Relaxed surfaces of CaAl2C2 (P-3m1)

Miller indices refer to the conventional cell with roughly a = 3.5 Å, c = 6.2 Å. A slab's termination, or an adsorbate's site, needn't be the most stable one. Unless it was free, the lattice is the bulk crystal's, which may come from another functional.

A (01-11) slab (12 Al, 12 C and 6 Ca atoms), relaxed in r2SCAN:
30
Lattice="3.4612 0 0 -1.7306 6.9294 0 0 0 30.1628" pbc="T T F"
Al 1.731 3.926 7.767
Ca 0 0.053 8.146
C 0 4.818 8.187
C 1.731 2.059 8.538
Al 0 2.836 9.234
Al 0 5.304 10.201
C 1.731 6.152 10.888
Ca 1.731 1.255 11.04
C 0 3.36 11.191
Al 1.731 4.21 11.851
Al 1.731 6.594 12.917
C 1.731 0.524 13.606
Ca 0 2.593 13.728
C 1.731 4.662 13.856
Al 0 5.515 14.55
Al 1.731 0.968 15.613
C 0 1.821 16.307
Ca 1.731 3.89 16.435
C 0 5.959 16.557
Al 1.731 6.819 17.246
Al 0 2.273 18.312
C 1.731 3.123 18.972
Ca 0 5.229 19.123
C 0 0.331 19.275
Al 1.731 1.179 19.962
Al 1.731 3.647 20.929
C 0 4.425 21.625
C 1.731 1.665 21.976
Ca 1.731 6.43 22.016
Al 0 2.557 22.396

A (0001) slab (12 Al, 12 C and 6 Ca atoms), relaxed in r2SCAN:
30
Lattice="3.4612 0 0 0 5.995 0 0 0 33.7625" pbc="T T F"
Ca 0 0.106 7.8
C 1.731 5.054 9.253
C 0 1.933 9.41
Al 0 3.901 9.63
Al 1.731 1.084 9.838
Al 1.731 4.987 11.432
Al 0 2.009 11.509
C 0 4.005 11.919
C 1.731 0.995 11.988
Ca 0 5.987 13.743
Ca 1.731 3.005 13.756
C 0 1.999 15.565
C 1.731 4.994 15.567
Al 1.731 0.999 16.034
Al 0 3.997 16.039
Al 0 1.999 17.728
Al 1.731 4.996 17.724
C 1.731 0.998 18.198
C 0 3.998 18.196
Ca 1.731 3.005 20.019
Ca 0 5.987 20.006
C 0 2.002 21.774
C 1.731 4.988 21.844
Al 1.731 0.988 22.253
Al 0 4.006 22.331
Al 0 1.913 23.925
Al 1.731 5.092 24.133
C 1.731 1.065 24.353
C 0 3.939 24.51
Ca 1.731 2.891 25.962

A (01-12) slab (24 Al, 24 C and 12 Ca atoms), relaxed in r2SCAN:
60
Lattice="6.9224 0 0 0 8.6586 0 0 0 27.9969" pbc="T T F"
Ca 0 8.146 7.485
Al 3.461 5.685 7.947
Al 0 5.386 7.952
C 1.657 6.474 8.099
C 5.266 6.474 8.099
C 0 3.997 9.348
C 3.461 4.108 9.279
Ca 1.765 2.1 9.595
Ca 5.158 2.1 9.595
Al 1.738 5.04 9.692
Al 5.185 5.04 9.692
Al 1.79 7.701 9.767
Al 5.133 7.701 9.767
C 0 0.077 10.054
C 3.461 0.07 10.223
C 1.73 6.178 11.36
C 5.192 6.178 11.36
Al 0 7.17 11.679
Al 3.461 7.196 11.724
Al 0 1.126 11.913
Ca 0 4.112 11.904
Ca 3.461 4.134 11.899
Al 3.461 1.131 11.959
C 1.726 2.153 12.355
C 5.196 2.153 12.355
C 0 8.248 13.419
C 3.461 8.242 13.479
Al 1.724 0.608 13.834
Al 5.198 0.608 13.834
Ca 1.727 6.226 13.998
Ca 5.196 6.226 13.998
Al 1.724 3.185 14.163
Al 5.198 3.185 14.163
C 3.461 4.21 14.518
C 0 4.204 14.577
C 1.726 1.641 15.642
C 5.196 1.641 15.642
Al 3.461 2.663 16.038
Al 0 2.668 16.084
Ca 0 8.341 16.092
Ca 3.461 8.318 16.098
Al 0 5.282 16.318
Al 3.461 5.256 16.273
C 1.73 6.274 16.637
C 5.192 6.274 16.637
C 3.461 3.724 17.773
C 0 3.717 17.943
Al 1.79 4.752 18.23
Al 5.133 4.752 18.23
Al 1.738 7.412 18.304
Al 5.185 7.412 18.304
Ca 1.765 1.694 18.402
Ca 5.158 1.694 18.402
C 0 8.456 18.649
C 3.461 8.345 18.718
C 1.657 5.978 19.898
C 5.266 5.978 19.898
Al 3.461 6.767 20.05
Al 0 7.066 20.045
Ca 0 4.307 20.512
